Relaxed crystal structures

Mo2Ga3 (P4/m), relaxed in r2SCAN:
{"group": "P4/m", "cell": {"a": 6.453, "c": 3.64}, "sites": [["Mo", "4j", 0.1988, 0.3454, 0], ["Ga", "1a", 0, 0, 0], ["Ga", "1d", 0.5, 0.5, 0.5], ["Ga", "4k", 0.1009, 0.6638, 0.5]]}
